Relaxed surfaces of Cm3TaO7 (Ama2)

Miller indices refer to the conventional cell with roughly a = 7.6 Å, b = 10.8 Å, c = 7.7 Å. A slab's termination, or an adsorbate's site, needn't be the most stable one. Unless it was free, the lattice is the bulk crystal's, which may come from another functional.

A (110) slab with OH added as an adsorbate (Cm18HO43Ta6, net moment 1 μB), relaxed in r2SCAN with the first 22 atoms held:
68
Lattice="7.7193 0 0 0 13.2025 0 0 0 23.8655" pbc="T T F"
O 0.008 0.478 6.442
O 1.429 3.215 6.664
O 6.102 3.164 6.751
O 2.406 9.925 6.847
O 3.892 0.072 7.033
O 4.567 7.266 7.084
O 7.637 6.641 7.184
O 5.336 9.967 7.159
Ta 0.025 2.176 7.356
Cm 5.917 12.261 7.438
Cm 1.832 12.427 7.455
Cm 5.858 5.374 7.609
Cm 0.346 8.869 7.622
Ta 3.839 8.903 7.597
Cm 4.104 2.227 7.671
Cm 1.675 5.339 7.855
O 2.223 7.718 8.3
O 0.096 11.169 8.284
O 3.795 4.521 8.365
O 6.173 1.224 8.518
O 1.334 1.247 8.581
O 7.681 3.79 8.812
O 4.012 9.256 9.523
O 2.394 11.918 9.675
O 5.334 11.895 9.669
O 0.01 8.818 9.878
O 3.915 2.133 9.956
O 6.126 5.644 9.985
O 1.337 5.705 10.121
Cm 2.099 7.853 10.622
Cm 0.281 11.039 10.619
Cm 2.103 1.013 10.726
Cm 4.106 4.411 10.675
Ta 7.694 4.423 10.662
Cm 5.763 7.884 10.706
Ta 3.918 11.059 10.688
Cm 5.711 0.917 10.775
O 1.396 3.208 11.227
O 6.16 3.249 11.284
O 3.899 6.696 11.439
O 0.073 0.034 11.46
O 2.319 10.106 11.574
O 5.196 10.046 11.734
O 3.874 12.634 11.81
O 7.675 5.019 12.576
O 1.254 7.652 12.712
O 6.152 7.625 12.843
O 7.629 10.826 13.049
O 2.296 1.233 13.079
O 5.231 1.264 13.138
O 3.885 4.307 13.052
Cm 1.736 3.568 13.528
Cm 5.98 3.445 13.638
Cm 0.36 0.101 13.708
Cm 4.138 6.581 13.72
Cm 1.82 9.703 13.838
Ta 3.874 0.029 13.857
Cm 5.866 9.78 13.874
Ta 0.035 6.716 13.989
O 2.288 12.066 14.242
O 0.044 2.285 14.32
O 3.935 8.81 14.309
O 5.115 11.908 14.333
O 1.528 5.748 14.636
O 6.141 5.72 14.618
O 0.001 8.422 14.887
O 3.809 1.151 15.475
H 3.513 0.789 16.313

A (110) slab with OH added as an adsorbate (Cm18HO43Ta6, net moment 1 μB), relaxed in r2SCAN with the first 22 atoms held:
68
Lattice="7.7193 0 0 0 13.2025 0 0 0 23.8655" pbc="T T F"
O 0.008 0.478 6.442
O 1.429 3.215 6.664
O 6.102 3.164 6.751
O 2.406 9.925 6.847
O 3.892 0.072 7.033
O 4.567 7.266 7.084
O 7.637 6.641 7.184
O 5.336 9.967 7.159
Ta 0.025 2.176 7.356
Cm 5.917 12.261 7.438
Cm 1.832 12.427 7.455
Cm 5.858 5.374 7.609
Cm 0.346 8.869 7.622
Ta 3.839 8.903 7.597
Cm 4.104 2.227 7.671
Cm 1.675 5.339 7.855
O 2.223 7.718 8.3
O 0.096 11.169 8.284
O 3.795 4.521 8.365
O 6.173 1.224 8.518
O 1.334 1.247 8.581
O 7.681 3.79 8.812
O 4.014 9.254 9.523
O 2.393 11.922 9.676
O 5.338 11.887 9.672
O 0.003 8.819 9.876
O 3.914 2.133 9.956
O 6.123 5.646 9.987
O 1.34 5.701 10.121
Cm 2.095 7.852 10.62
Cm 0.275 11.04 10.615
Cm 2.104 1.016 10.73
Cm 4.101 4.412 10.674
Ta 7.692 4.423 10.661
Cm 5.759 7.883 10.713
Ta 3.914 11.06 10.688
Cm 5.712 0.912 10.776
O 1.389 3.206 11.234
O 6.157 3.248 11.279
O 3.893 6.696 11.444
O 0.079 0.035 11.466
O 2.308 10.103 11.565
O 5.178 10.043 11.745
O 3.878 12.633 11.807
O 7.667 5.02 12.574
O 1.226 7.655 12.696
O 6.136 7.626 12.854
O 2.313 1.247 13.104
O 5.253 1.244 13.127
O 3.88 4.304 13.052
O 7.604 10.826 13.052
Cm 1.727 3.577 13.537
Cm 5.974 3.434 13.625
Cm 0.361 0.103 13.71
Cm 4.135 6.576 13.726
Cm 1.808 9.702 13.828
Ta 3.869 0.028 13.858
Cm 5.851 9.784 13.883
Ta 0.026 6.72 13.988
O 2.284 12.038 14.177
O 0.038 2.287 14.322
O 3.926 8.811 14.314
O 5.109 11.929 14.384
O 6.138 5.716 14.617
O 1.529 5.761 14.631
O 7.707 8.425 14.888
O 3.732 1.13 15.484
H 4.038 0.806 16.333

A (110) slab with O added as an adsorbate (Cm18O43Ta6, net moment 0.8 μB), relaxed in r2SCAN with the first 22 atoms held:
67
Lattice="7.7193 0 0 0 13.2025 0 0 0 23.8655" pbc="T T F"
O 0.008 0.478 6.442
O 1.429 3.215 6.664
O 6.102 3.164 6.751
O 2.406 9.925 6.847
O 3.892 0.072 7.033
O 4.567 7.266 7.084
O 7.637 6.641 7.184
O 5.336 9.967 7.159
Ta 0.025 2.176 7.356
Cm 5.917 12.261 7.438
Cm 1.832 12.427 7.455
Cm 5.858 5.374 7.609
Cm 0.346 8.869 7.622
Ta 3.839 8.903 7.597
Cm 4.104 2.227 7.671
Cm 1.675 5.339 7.855
O 2.223 7.718 8.3
O 0.096 11.169 8.284
O 3.795 4.521 8.365
O 6.173 1.224 8.518
O 1.334 1.247 8.581
O 7.681 3.79 8.812
O 4.006 9.261 9.523
O 2.403 11.915 9.653
O 5.334 11.937 9.673
O 0.023 8.798 9.875
O 3.951 2.119 9.958
O 6.11 5.647 9.964
O 1.367 5.685 10.082
Cm 2.085 7.815 10.639
Cm 0.293 11.028 10.603
Cm 2.119 1.021 10.727
Cm 5.785 0.952 10.719
Cm 4.139 4.415 10.707
Ta 7.669 4.428 10.694
Cm 5.755 7.891 10.691
Ta 3.915 11.082 10.696
O 1.331 3.176 11.234
O 6.148 3.265 11.345
O 0.113 0.015 11.379
O 3.91 6.689 11.436
O 2.327 10.125 11.585
O 5.23 10.076 11.71
O 3.836 12.66 11.798
O 0.065 5.226 12.46
O 1.34 7.714 12.743
O 6.154 7.65 12.822
O 5.565 0.967 12.928
O 2.26 1.253 13.033
O 3.827 4.28 13.056
O 7.61 10.839 13.103
Cm 1.617 3.613 13.532
Cm 0.308 0.14 13.666
Cm 4.21 6.547 13.713
Ta 3.855 0.035 13.861
Cm 5.603 3 13.942
Cm 1.828 9.713 13.867
Cm 5.866 9.808 13.862
Ta 0.033 6.711 13.972
O 7.689 2.303 14.34
O 4.01 8.829 14.308
O 2.277 12.138 14.295
O 5.059 11.875 14.382
O 6.176 5.704 14.58
O 1.498 5.75 14.662
O 7.712 8.456 14.847
O 4.155 1.491 14.989

A (110) slab with O2H added as an adsorbate (Cm18HO44Ta6, net moment 1 μB), relaxed in r2SCAN with the first 22 atoms held:
69
Lattice="7.7193 0 0 0 13.2025 0 0 0 23.8655" pbc="T T F"
O 0.008 0.478 6.442
O 1.429 3.215 6.664
O 6.102 3.164 6.751
O 2.406 9.925 6.847
O 3.892 0.072 7.033
O 4.567 7.266 7.084
O 7.637 6.641 7.184
O 5.336 9.967 7.159
Ta 0.025 2.176 7.356
Cm 5.917 12.261 7.438
Cm 1.832 12.427 7.455
Cm 5.858 5.374 7.609
Cm 0.346 8.869 7.622
Ta 3.839 8.903 7.597
Cm 4.104 2.227 7.671
Cm 1.675 5.339 7.855
O 2.223 7.718 8.3
O 0.096 11.169 8.284
O 3.795 4.521 8.365
O 6.173 1.224 8.518
O 1.334 1.247 8.581
O 7.681 3.79 8.812
O 4.02 9.254 9.524
O 2.398 11.927 9.681
O 5.328 11.889 9.665
O 3.907 2.127 9.948
O 0.007 8.812 9.877
O 6.121 5.644 9.987
O 1.327 5.705 10.116
Cm 2.088 7.839 10.627
Cm 0.282 11.032 10.639
Cm 2.092 1.012 10.715
Cm 4.114 4.409 10.681
Ta 7.689 4.416 10.672
Cm 5.767 7.874 10.727
Ta 3.924 11.03 10.678
Cm 5.713 0.916 10.77
O 1.4 3.208 11.222
O 6.157 3.244 11.284
O 0.072 0.046 11.432
O 3.89 6.692 11.438
O 2.324 10.09 11.563
O 5.197 10.053 11.746
O 3.879 12.62 11.816
O 7.677 5.019 12.574
O 1.228 7.646 12.695
O 6.136 7.619 12.861
O 2.264 1.211 13.034
O 3.9 4.291 13.048
O 7.661 10.872 13.031
O 5.261 1.242 13.107
Cm 1.745 3.551 13.528
Cm 0.335 0.075 13.691
Cm 5.956 3.407 13.682
Cm 4.136 6.582 13.73
Ta 3.872 0 13.792
Cm 1.806 9.689 13.837
Cm 5.864 9.778 13.912
Ta 0.032 6.699 13.993
O 0.045 2.29 14.303
O 3.876 8.774 14.307
O 2.304 12.085 14.257
O 5.138 11.966 14.381
O 1.531 5.739 14.634
O 6.146 5.705 14.629
O 7.716 8.409 14.889
O 3.648 1.352 15.33
O 4.884 2.049 15.681
H 4.743 2.196 16.625

A (110) slab with O2H added as an adsorbate (Cm18HO44Ta6, net moment 1 μB), relaxed in r2SCAN with the first 22 atoms held:
69
Lattice="7.7193 0 0 0 13.2025 0 0 0 23.8655" pbc="T T F"
O 0.008 0.478 6.442
O 1.429 3.215 6.664
O 6.102 3.164 6.751
O 2.406 9.925 6.847
O 3.892 0.072 7.033
O 4.567 7.266 7.084
O 7.637 6.641 7.184
O 5.336 9.967 7.159
Ta 0.025 2.176 7.356
Cm 5.917 12.261 7.438
Cm 1.832 12.427 7.455
Cm 5.858 5.374 7.609
Cm 0.346 8.869 7.622
Ta 3.839 8.903 7.597
Cm 4.104 2.227 7.671
Cm 1.675 5.339 7.855
O 2.223 7.718 8.3
O 0.096 11.169 8.284
O 3.795 4.521 8.365
O 6.173 1.224 8.518
O 1.334 1.247 8.581
O 7.681 3.79 8.812
O 4.012 9.262 9.523
O 2.394 11.917 9.681
O 5.329 11.892 9.672
O 0.013 8.821 9.877
O 3.913 2.13 9.958
O 6.13 5.645 9.983
O 1.351 5.689 10.124
Cm 2.09 7.842 10.626
Cm 0.284 11.039 10.62
Cm 2.097 1.017 10.728
Cm 4.113 4.421 10.666
Ta 7.696 4.415 10.675
Cm 5.77 7.879 10.701
Ta 3.918 11.035 10.674
Cm 5.715 0.924 10.774
O 1.376 3.189 11.245
O 6.157 3.245 11.291
O 3.907 6.719 11.413
O 0.071 0.03 11.475
O 2.315 10.097 11.574
O 5.19 10.045 11.74
O 3.876 12.627 11.811
O 7.672 5.041 12.568
O 1.286 7.619 12.732
O 6.151 7.619 12.839
O 3.874 4.354 12.996
O 2.303 1.225 13.107
O 5.226 1.245 13.147
O 7.62 10.811 13.052
Cm 1.755 3.55 13.557
Cm 0.354 0.099 13.722
Cm 5.937 3.421 13.658
Cm 4.145 6.59 13.694
Cm 1.812 9.681 13.842
Ta 3.866 13.176 13.802
Cm 5.869 9.769 13.881
Ta 0.032 6.689 13.994
O 2.282 12.033 14.216
O 0.029 2.285 14.318
O 3.942 8.813 14.313
O 5.117 11.899 14.36
O 6.125 5.712 14.621
O 1.496 5.713 14.681
O 7.712 8.41 14.879
O 3.79 2.518 15.307
O 3.776 1.069 15.521
H 3.747 2.803 16.23

A (110) slab (Cm18O42Ta6), relaxed in r2SCAN with the first 22 atoms held:
66
Lattice="7.7193 0 0 0 13.2025 0 0 0 23.8655" pbc="T T F"
O 0.008 0.478 6.442
O 1.429 3.215 6.664
O 6.102 3.164 6.751
O 2.406 9.925 6.847
O 3.892 0.072 7.033
O 4.567 7.266 7.084
O 7.637 6.641 7.184
O 5.336 9.967 7.159
Ta 0.025 2.176 7.356
Cm 5.917 12.261 7.438
Cm 1.832 12.427 7.455
Cm 5.858 5.374 7.609
Cm 0.346 8.869 7.622
Ta 3.839 8.903 7.597
Cm 4.104 2.227 7.671
Cm 1.675 5.339 7.855
O 2.223 7.718 8.3
O 0.096 11.169 8.284
O 3.795 4.521 8.365
O 6.173 1.224 8.518
O 1.334 1.247 8.581
O 7.681 3.79 8.812
O 4.026 9.296 9.532
O 2.428 11.937 9.738
O 5.318 11.934 9.652
O 0.024 8.803 9.892
O 3.919 2.125 9.96
O 6.124 5.622 9.999
O 1.342 5.677 10.137
Cm 5.79 0.957 10.642
Cm 2.097 7.844 10.642
Cm 2.097 0.993 10.725
Cm 4.097 4.418 10.685
Ta 7.678 4.418 10.683
Cm 5.79 7.878 10.731
Cm 0.3 11.02 10.684
Ta 3.967 11.016 10.681
O 1.345 3.162 11.229
O 6.125 3.214 11.369
O 3.918 6.711 11.412
O 0.027 0.034 11.477
O 2.425 10.103 11.627
O 5.313 10.1 11.719
O 4.026 12.741 11.832
O 7.681 5.047 12.556
O 1.325 7.595 12.782
O 6.171 7.609 12.855
O 3.797 4.315 13.004
O 2.225 1.12 13.069
O 0.092 10.87 13.082
Cm 1.675 3.503 13.512
Cm 4.104 6.607 13.702
Cm 0.349 13.173 13.746
Cm 5.863 3.463 13.757
Ta 3.84 13.133 13.764
Cm 1.831 9.613 13.91
Cm 5.915 9.775 13.933
Ta 0.025 6.662 14.011
O 7.642 2.197 14.188
O 5.329 12.063 14.212
O 4.579 1.567 14.267
O 3.888 8.762 14.335
O 2.404 12.111 14.512
O 6.106 5.669 14.62
O 1.438 5.629 14.698
O 0.008 8.359 14.928
